Relaxed point defects in Ti7GeO16 (Pc)

Each is one defect in a periodic cell, named by the atoms that it adds and removes. Nearby atoms may have rearranged, and its site needn't be the most stable one. Unless it was free, the lattice is the bulk crystal's, which may come from another functional.

Ti in place of one O atom (Ge4O63Ti29, charge +5, atomic moments summing to 0.7 μB), loosely relaxed in r2SCAN:
96
Lattice="-5.7689 0 -6.9707 0 -9.7583 0 -8.4469 0 6.9909" pbc="T T T"
O -5.893 -8.935 -5.374
O -5.763 -4.172 -5.231
Ge -5.258 -7.308 -4.989
Ti -4.933 -2.468 -4.682
O -6.831 -1.62 -4.583
O -6.841 -6.455 -4.545
O -8.112 -8.913 -3.784
O -4.54 -0.835 -3.772
O -8.156 -3.991 -3.747
Ti -6.591 -4.781 -3.489
Ti -6.488 -0.068 -3.531
O -9.056 -6.451 -2.965
O -9.074 -1.568 -2.994
O -5.567 -8.13 -2.864
O -5.49 -3.292 -2.913
Ti -3.842 -7.463 -2.815
O -2.989 -8.884 -1.974
O -10.121 -8.904 -1.885
O -10.088 -4.061 -1.878
O -2.945 -4.064 -1.882
O -6.512 -0.875 -1.869
O -6.549 -5.702 -1.848
Ti -9.217 -2.427 -1.35
Ti -9.24 -7.276 -1.281
Ti -2.09 -2.427 -1.269
O -4.035 -6.5 -1.197
Ge -5.68 -2.437 -1.243
O -11.054 -6.469 -1.065
O -7.476 -3.235 -1.103
O -11.087 -1.648 -1.086
O -3.983 -1.629 -1.118
O -7.584 -8.203 -1.044
Ti -5.949 -7.283 -0.981
Ti -1.851 -7.287 -1.024
O -5.234 -8.926 -0.266
O -8.773 -5.703 -0.253
O -12.307 -4.016 -0.288
O -5.223 -4.006 -0.306
O -8.789 -0.851 -0.288
O -1.685 -0.799 -0.321
O -12.319 -8.934 -0.246
O -1.629 -5.661 -0.234
Ti -10.658 -0.011 -0.18
Ti -3.579 -4.812 -0.091
Ti -3.607 -0.04 -0.117
Ti -10.648 -4.87 -0.04
Ti -14.152 -4.802 -0.018
Ti -7.163 -4.778 -0.008
Ti -7.125 -0.059 0.012
O -9.764 -8.151 0.525
O -2.634 -8.116 0.487
O -13.275 -6.471 0.495
O -9.679 -3.298 0.509
O -2.623 -3.263 0.517
O -13.265 -1.674 0.538
O -6.145 -1.644 0.492
O -6.22 -6.446 0.652
O -7.177 -8.886 1.624
O -3.659 -5.676 1.574
O -10.741 -0.849 1.58
O -3.678 -0.794 1.576
O -10.778 -5.698 1.668
O -7.192 -4.014 1.665
Ti -9.743 -2.388 2.094
Ti -9.802 -7.344 2.164
Ti -2.863 -7.304 2.222
Ti -6.26 -2.407 2.24
Ti -2.789 -2.368 2.168
Ge -6.395 -7.329 2.309
O -4.671 -8.084 2.392
O -11.674 -3.261 2.416
O -4.615 -3.253 2.394
O -8.126 -1.553 2.367
O -11.79 -8.161 2.453
O -8.158 -6.504 2.456
O -9.432 -8.933 3.201
O -5.878 -5.758 3.22
O -9.32 -3.995 3.227
O -5.878 -0.802 3.213
Ti -11.226 -0.18 3.298
Ti -4.235 -9.708 3.39
Ti -4.234 -4.857 3.411
Ti -10.958 -4.685 3.392
Ti -7.6 -4.861 3.519
Ti -7.764 -0.012 3.473
O -6.826 -8.139 3.997
O -10.334 -1.65 3.996
O -10.567 -6.505 4.076
O -6.804 -3.246 4.081
O -7.903 -5.731 5.127
O -7.82 -0.88 5.127
Ti -6.922 -7.336 5.704
Ge -6.995 -2.443 5.76
O -8.776 -8.223 5.889
O -8.802 -3.234 5.924
Ti -8.408 -0.098 6.941

Ge in place of one O atom (Ge5O63Ti28, charge +2), loosely relaxed in r2SCAN:
96
Lattice="-5.7689 0 -6.9707 0 -9.7583 0 -8.4469 0 6.9909" pbc="T T T"
O -5.914 -9.02 -5.31
O -5.651 -4.262 -5.264
Ge -4.229 -5.567 -4.951
Ti -4.902 -2.409 -4.705
O -6.837 -1.704 -4.552
Ge -5.086 -7.662 -4.466
O -6.897 -6.476 -4.44
O -8.13 -8.941 -3.751
O -8.163 -4.015 -3.736
O -4.561 -0.858 -3.722
Ti -6.547 -0.156 -3.486
Ti -6.606 -4.798 -3.44
O -9.065 -1.569 -2.96
O -9.084 -6.474 -2.931
O -5.498 -3.307 -2.9
O -5.569 -8.285 -2.834
O -10.115 -8.925 -1.855
O -2.996 -8.949 -1.86
O -10.067 -4.031 -1.904
O -6.51 -5.734 -1.842
O -2.966 -4 -1.784
O -6.531 -0.926 -1.825
Ti -2.112 -7.368 -1.267
Ti -9.189 -7.332 -1.254
Ti -9.171 -2.397 -1.31
Ti -2.125 -2.33 -1.251
Ti -5.652 -7.325 -1.151
Ge -5.682 -2.476 -1.209
O -11.059 -6.474 -1.113
O -3.989 -6.475 -1.098
O -7.472 -3.281 -1.089
O -11.089 -1.617 -1.075
O -3.995 -1.64 -1.062
O -7.533 -8.191 -1.044
O -8.758 -5.701 -0.277
O -1.692 -5.721 -0.284
O -12.295 -3.991 -0.319
O -5.204 -4.025 -0.28
O -8.788 -0.828 -0.265
O -5.245 -8.957 -0.227
O -12.34 -8.886 -0.245
Ti -10.605 -4.812 -0.196
O -1.665 -0.795 -0.247
Ti -3.581 -9.748 -0.079
Ti -10.687 -0.012 -0.098
Ti -7.124 -9.757 -0.004
Ti -7.097 -4.901 -0.02
Ti -3.561 -4.866 -0.047
O -13.225 -6.296 0.409
O -9.756 -8.146 0.541
O -2.665 -8.129 0.522
O -9.705 -3.265 0.514
O -13.272 -1.633 0.538
O -6.167 -1.649 0.511
O -6.188 -6.513 0.595
O -2.579 -3.291 0.573
O -10.822 -5.725 1.536
O -7.19 -8.9 1.64
O -3.661 -5.688 1.624
O -7.166 -4.031 1.626
O -10.755 -0.83 1.614
O -3.678 -0.808 1.607
Ti -9.829 -2.38 2.143
Ti -9.833 -7.381 2.234
Ti -2.756 -7.308 2.228
Ti -6.278 -2.4 2.234
Ti -2.818 -2.392 2.176
Ge -6.391 -7.332 2.279
O -4.688 -8.102 2.423
O -8.168 -6.516 2.408
O -4.63 -3.265 2.412
O -11.684 -3.239 2.447
O -8.151 -1.568 2.398
O -11.713 -8.269 2.452
O -5.894 -5.755 3.188
O -9.32 -4.006 3.159
O -5.883 -0.809 3.222
O -9.419 -8.942 3.251
Ti -4.247 -9.682 3.406
Ti -4.236 -4.914 3.393
Ti -7.642 -4.811 3.415
Ti -11.305 -0.031 3.439
Ti -7.749 -0.024 3.472
Ti -10.976 -4.717 3.612
O -6.85 -8.116 4
O -10.474 -6.498 4.019
O -10.359 -1.644 4.037
O -6.826 -3.237 4.077
O -7.949 -5.688 5.05
O -7.822 -0.847 5.14
Ti -6.953 -7.284 5.71
Ge -7.001 -2.415 5.779
O -8.851 -8.135 5.939
O -8.814 -3.183 5.904
Ti -8.536 -4.854 6.722
Ti -8.42 -9.732 6.923

Ge in place of one O atom (Ge5O63Ti28, charge +4), loosely relaxed in r2SCAN:
96
Lattice="-5.7689 0 -6.9707 0 -9.7583 0 -8.4469 0 6.9909" pbc="T T T"
O -5.91 -8.905 -5.328
O -5.852 -4.063 -5.332
Ti -4.952 -2.474 -4.741
Ge -5.2 -7.355 -4.553
O -6.832 -1.613 -4.586
O -6.854 -6.491 -4.524
O -4.527 -5.768 -3.77
O -8.08 -4.033 -3.777
O -4.581 -0.834 -3.762
O -8.13 -8.918 -3.75
Ti -2.897 -4.874 -3.461
Ti -6.427 -4.807 -3.491
Ti -6.488 -0.084 -3.502
O -9.044 -1.549 -2.978
O -5.559 -8.176 -2.92
O -9.094 -6.474 -2.91
O -5.484 -3.251 -2.906
O -10.038 -3.931 -1.977
O -3.012 -8.924 -1.918
O -2.973 -4.059 -1.856
O -10.119 -8.895 -1.843
O -6.55 -5.703 -1.826
O -6.536 -0.891 -1.842
Ti -9.178 -7.321 -1.273
Ti -2.154 -7.341 -1.259
Ti -2.092 -2.389 -1.265
Ti -9.063 -2.281 -1.297
Ti -5.637 -7.286 -1.223
Ge -5.68 -2.446 -1.211
O -3.945 -6.467 -1.093
O -7.463 -3.241 -1.065
O -11.101 -1.624 -1.073
O -3.995 -1.639 -1.084
O -7.537 -8.144 -1.037
O -11.165 -6.49 -0.895
Ti -10.522 -4.596 -0.389
O -12.352 -8.915 -0.27
O -5.237 -8.92 -0.257
O -1.627 -5.718 -0.285
O -12.31 -4.022 -0.302
O -5.209 -4.007 -0.283
O -1.675 -0.813 -0.299
O -8.788 -0.741 -0.252
O -8.819 -5.667 -0.246
Ti -3.556 -4.832 -0.08
Ti -10.721 -0.07 -0.102
Ti -3.586 -0.041 -0.102
Ti -14.213 -9.743 0.02
Ti -7.068 -9.703 -0.001
Ti -7.102 -4.909 -0.016
O -2.647 -8.149 0.506
O -2.607 -3.266 0.519
O -9.703 -3.211 0.51
O -13.275 -1.628 0.529
O -6.168 -1.617 0.513
O -9.903 -8.043 0.644
O -6.155 -6.481 0.577
O -13.226 -6.556 0.685
Ge -11.397 -6.721 0.993
O -7.234 -8.831 1.637
O -3.634 -5.707 1.6
O -10.785 -0.832 1.631
O -3.663 -0.807 1.598
O -7.188 -4.049 1.657
Ti -2.766 -7.357 2.183
Ti -6.265 -2.46 2.194
Ti -9.893 -2.448 2.241
Ti -2.757 -2.412 2.183
O -11.874 -8.093 2.341
Ge -6.308 -7.287 2.261
O -4.655 -8.107 2.399
O -8.048 -6.456 2.421
O -11.727 -3.361 2.402
O -4.606 -3.261 2.388
O -8.185 -1.633 2.405
Ti -9.531 -7.468 2.478
O -9.476 -4.148 3.147
O -5.851 -5.733 3.231
O -5.877 -0.827 3.194
O -9.414 -9.048 3.31
Ti -4.171 -4.919 3.295
Ti -4.221 -9.695 3.412
Ti -11.389 -0.02 3.395
Ti -7.721 -4.769 3.493
Ti -7.684 -0.155 3.452
O -6.83 -8.152 3.96
O -10.363 -6.536 3.964
O -10.468 -1.639 4.004
O -6.843 -3.228 4.083
O -7.884 -5.716 5.13
O -7.846 -0.881 5.135
Ti -7.12 -7.386 5.575
Ge -7.035 -2.436 5.788
O -8.861 -8.158 5.901
O -8.82 -3.26 5.91
Ti -8.467 -4.853 6.932

Ge in place of one O atom (Ge5O63Ti28, charge +6), loosely relaxed in r2SCAN:
96
Lattice="-5.7689 0 -6.9707 0 -9.7583 0 -8.4469 0 6.9909" pbc="T T T"
O -5.76 -8.901 -5.346
O -5.865 -4.062 -5.345
Ti -5.018 -2.358 -4.812
Ge -4.96 -7.329 -4.68
Ti -8.585 -7.43 -4.598
O -6.769 -6.554 -4.586
O -6.797 -1.6 -4.557
Ti -6.634 -4.893 -3.787
O -8.158 -4.006 -3.757
O -4.513 -0.841 -3.767
O -8.077 -8.97 -3.723
O -4.384 -5.683 -3.739
Ti -6.355 -0.003 -3.492
O -5.442 -8.123 -2.975
O -9.071 -1.622 -2.977
O -8.987 -6.459 -2.938
O -5.43 -3.395 -2.86
Ge -4.652 -4.944 -2.045
O -2.946 -4.192 -2.031
O -10.1 -8.952 -1.893
O -2.986 -8.909 -1.854
O -6.359 -5.692 -1.944
O -10.056 -4.082 -1.869
O -6.49 -0.887 -1.868
Ti -1.988 -2.442 -1.374
Ti -9.192 -7.356 -1.305
Ti -9.122 -2.476 -1.292
Ti -5.701 -7.502 -1.153
Ge -5.715 -2.425 -1.194
O -7.47 -8.21 -1.096
O -11.03 -6.512 -1.08
O -3.94 -6.412 -1.111
O -7.415 -3.302 -1.065
O -11.091 -1.691 -1.107
O -3.974 -1.715 -1.129
Ti -2.122 -7.478 -0.943
O -5.059 -4.098 -0.407
O -12.327 -8.948 -0.277
O -8.717 -5.758 -0.295
O -1.612 -5.721 -0.271
O -12.295 -4.043 -0.318
O -8.774 -0.884 -0.286
O -1.653 -0.866 -0.345
O -5.187 -9.005 -0.246
Ti -3.54 -0.186 -0.164
Ti -10.704 -0.106 -0.191
Ti -10.597 -4.859 -0.149
Ti -14.067 -4.946 -0.044
Ti -7.1 -4.946 0.01
Ti -7.128 -0.056 0.022
Ti -3.255 -4.857 0.195
O -9.677 -8.243 0.441
O -9.681 -3.292 0.51
O -2.533 -3.23 0.528
O -6.134 -1.668 0.502
O -13.263 -1.648 0.49
O -2.615 -8.221 0.592
O -13.223 -6.494 0.633
O -6.155 -6.538 0.564
O -7.174 -8.888 1.622
O -10.65 -5.758 1.603
O -7.16 -4.068 1.623
O -10.748 -0.756 1.596
O -3.661 -0.821 1.6
O -3.602 -5.742 1.689
Ti -9.771 -7.463 2.02
Ti -9.773 -2.274 2.1
Ti -2.768 -2.335 2.235
Ge -6.365 -7.331 2.268
O -11.708 -3.179 2.264
Ti -6.272 -2.459 2.256
O -4.644 -8.119 2.425
O -8.163 -6.516 2.439
O -4.604 -3.305 2.352
O -8.114 -1.546 2.358
O -11.671 -8.014 2.496
Ti -11.123 -4.649 3.025
O -9.433 -8.878 3.245
O -5.879 -5.771 3.189
O -9.379 -4.01 3.176
O -5.889 -0.836 3.215
Ti -11.308 -9.699 3.42
Ti -4.271 -4.879 3.413
Ti -4.26 -0.015 3.405
Ti -7.712 -4.871 3.458
Ti -7.754 -0.006 3.491
O -6.818 -8.138 3.998
O -6.805 -3.281 4.041
O -10.373 -1.594 3.964
O -7.896 -5.749 5.12
O -7.828 -0.886 5.109
Ti -6.933 -7.341 5.711
Ge -7.017 -2.468 5.72
O -8.845 -8.16 5.916
O -8.787 -3.277 5.87
Ti -8.412 -9.729 6.952

Ge in place of one O atom (Ge5O63Ti28, charge +3, atomic moments summing to 0.9 μB), loosely relaxed in r2SCAN:
96
Lattice="-5.7689 0 -6.9707 0 -9.7583 0 -8.4469 0 6.9909" pbc="T T T"
O -5.886 -8.955 -5.327
O -5.7 -4.218 -5.291
Ti -4.955 -2.365 -4.684
Ge -5.118 -7.495 -4.566
O -6.823 -6.504 -4.475
O -6.827 -1.66 -4.549
O -8.124 -8.939 -3.753
O -8.146 -4.019 -3.739
O -4.558 -0.835 -3.726
Ti -6.499 -0.079 -3.482
Ti -6.592 -4.812 -3.444
O -9.075 -1.575 -2.959
O -5.533 -8.197 -2.894
O -9.059 -6.476 -2.937
O -5.513 -3.308 -2.903
O -3.004 -8.958 -1.867
O -10.119 -8.935 -1.861
O -10.059 -4.03 -1.907
O -6.513 -5.725 -1.84
O -2.968 -4.009 -1.771
O -6.521 -0.906 -1.84
Ti -9.186 -7.353 -1.261
Ti -9.16 -2.386 -1.304
Ti -2.133 -2.324 -1.263
Ti -2.12 -7.401 -1.245
Ti -5.638 -7.317 -1.179
Ge -5.7 -2.472 -1.21
Ge -12.78 -2.448 -1.164
O -7.524 -8.189 -1.064
O -11.068 -6.482 -1.091
O -3.98 -6.469 -1.099
O -7.476 -3.275 -1.076
O -4.003 -1.651 -1.062
O -11.1 -1.644 -1.059
O -12.34 -8.915 -0.254
O -8.751 -5.716 -0.278
O -1.699 -5.738 -0.273
O -12.302 -4.056 -0.257
O -5.215 -4.021 -0.276
O -8.79 -0.824 -0.264
O -1.671 -0.802 -0.252
O -5.244 -8.951 -0.245
Ti -10.543 -4.808 -0.23
Ti -10.688 -0.035 -0.106
Ti -3.598 -0.013 -0.084
Ti -7.117 -9.748 -0.008
Ti -7.086 -4.907 -0.007
Ti -3.574 -4.859 -0.04
O -9.76 -8.154 0.535
O -2.667 -8.147 0.526
O -13.264 -6.398 0.54
O -9.708 -3.263 0.535
O -13.281 -1.652 0.542
O -6.171 -1.643 0.513
O -6.18 -6.51 0.594
O -2.585 -3.29 0.576
O -7.187 -8.905 1.638
O -10.788 -5.676 1.556
O -3.642 -5.698 1.63
O -7.171 -4.036 1.647
O -10.794 -0.849 1.615
O -3.683 -0.814 1.61
Ge -12.595 -5.288 1.916
Ti -9.837 -7.366 2.207
Ti -2.765 -7.333 2.223
Ti -9.831 -2.376 2.171
Ti -6.271 -2.404 2.234
Ti -2.804 -2.388 2.179
Ge -6.388 -7.338 2.271
O -11.775 -8.168 2.429
O -4.678 -8.106 2.419
O -8.163 -6.518 2.414
O -11.776 -3.412 2.436
O -4.626 -3.27 2.41
O -8.169 -1.583 2.403
O -9.445 -8.947 3.219
O -5.883 -5.768 3.194
O -9.316 -3.999 3.216
O -5.898 -0.813 3.228
Ti -11.319 -9.724 3.396
Ti -4.252 -9.7 3.402
Ti -4.221 -4.921 3.382
Ti -7.617 -4.823 3.432
Ti -7.762 -0.029 3.487
Ti -10.913 -4.78 3.678
O -6.854 -8.128 4.003
O -10.427 -6.536 4.04
O -10.427 -1.652 4.007
O -6.815 -3.256 4.106
O -7.922 -5.705 5.089
O -7.839 -0.875 5.14
Ti -6.942 -7.314 5.711
O -8.847 -8.151 5.934
O -8.823 -3.218 5.914
Ti -8.56 -4.886 6.727
Ti -8.423 -9.735 6.935

Ge in place of one O atom (Ge5O63Ti28, charge +5, atomic moments summing to 0.7 μB), loosely relaxed in r2SCAN:
96
Lattice="-5.7689 0 -6.9707 0 -9.7583 0 -8.4469 0 6.9909" pbc="T T T"
Ti -5.776 -9.723 -6.952
O -5.881 -8.862 -5.323
O -5.87 -4.031 -5.313
Ti -4.95 -2.439 -4.738
O -6.823 -1.589 -4.582
Ge -5.21 -7.296 -4.516
O -6.866 -6.456 -4.507
O -8.121 -8.917 -3.752
O -8.096 -4.017 -3.75
O -4.565 -0.819 -3.757
O -4.551 -5.73 -3.733
Ti -6.44 -4.779 -3.465
Ti -6.465 -0.063 -3.493
Ti -2.935 -4.83 -3.425
O -9.049 -1.559 -2.976
O -5.552 -8.154 -2.907
O -9.092 -6.474 -2.92
O -5.468 -3.235 -2.899
O -10.071 -3.978 -1.958
O -2.992 -8.917 -1.91
O -10.101 -8.907 -1.846
O -6.568 -5.702 -1.811
O -2.977 -4.027 -1.825
O -6.517 -0.892 -1.846
Ti -9.146 -7.325 -1.299
Ti -9.053 -2.372 -1.337
Ti -5.631 -7.276 -1.213
Ti -2.166 -7.311 -1.24
Ge -5.657 -2.441 -1.206
Ti -2.086 -2.375 -1.236
O -7.524 -8.159 -1.05
O -3.94 -6.452 -1.084
O -7.447 -3.261 -1.076
O -11.116 -1.651 -1.105
O -3.977 -1.624 -1.077
O -11.174 -6.5 -0.913
Ti -10.568 -4.64 -0.373
O -5.232 -8.915 -0.258
O -1.621 -5.701 -0.277
O -12.33 -4.009 -0.296
O -5.207 -4.006 -0.275
O -8.781 -0.799 -0.277
O -1.659 -0.789 -0.275
O -12.255 -8.779 -0.208
O -8.842 -5.693 -0.219
Ti -10.619 -0.187 -0.151
Ti -3.554 -4.818 -0.052
Ti -3.581 -0.024 -0.087
Ti -7.048 -9.714 -0.012
Ti -7.12 -4.924 -0.018
Ti -0.012 -4.839 -0.011
O -2.632 -8.136 0.5
O -2.603 -3.252 0.533
O -9.714 -3.24 0.497
O -13.261 -1.585 0.529
O -6.161 -1.624 0.504
O -9.84 -8.098 0.645
O -6.163 -6.482 0.577
Ge -11.54 -7.315 0.738
O -13.218 -6.505 0.733
O -7.204 -8.859 1.618
O -3.641 -5.707 1.609
O -10.773 -0.833 1.623
O -3.661 -0.806 1.605
O -7.194 -4.046 1.653
Ti -2.758 -7.356 2.196
Ge -6.309 -7.302 2.24
Ti -9.899 -2.467 2.208
Ti -6.255 -2.445 2.195
Ti -2.743 -2.402 2.201
O -11.87 -8.085 2.404
O -4.647 -8.107 2.394
O -8.058 -6.472 2.426
O -11.732 -3.349 2.392
O -4.612 -3.262 2.395
O -8.191 -1.637 2.395
Ti -9.593 -7.405 2.502
O -9.499 -4.162 3.124
O -5.87 -5.748 3.232
O -5.882 -0.829 3.192
O -9.41 -9.012 3.293
Ti -4.194 -4.92 3.281
Ti -4.223 -9.694 3.4
Ti -7.733 -4.742 3.444
Ti -7.706 -0.163 3.43
Ti -11.343 -0.06 3.439
O -6.816 -8.167 3.922
O -10.403 -6.483 3.968
O -10.433 -1.646 4.014
O -6.869 -3.219 4.081
O -7.904 -5.676 5.115
O -7.813 -0.824 5.158
Ti -7.195 -7.328 5.454
Ge -7.068 -2.429 5.782
O -8.843 -8.144 5.888
O -8.823 -3.238 5.932
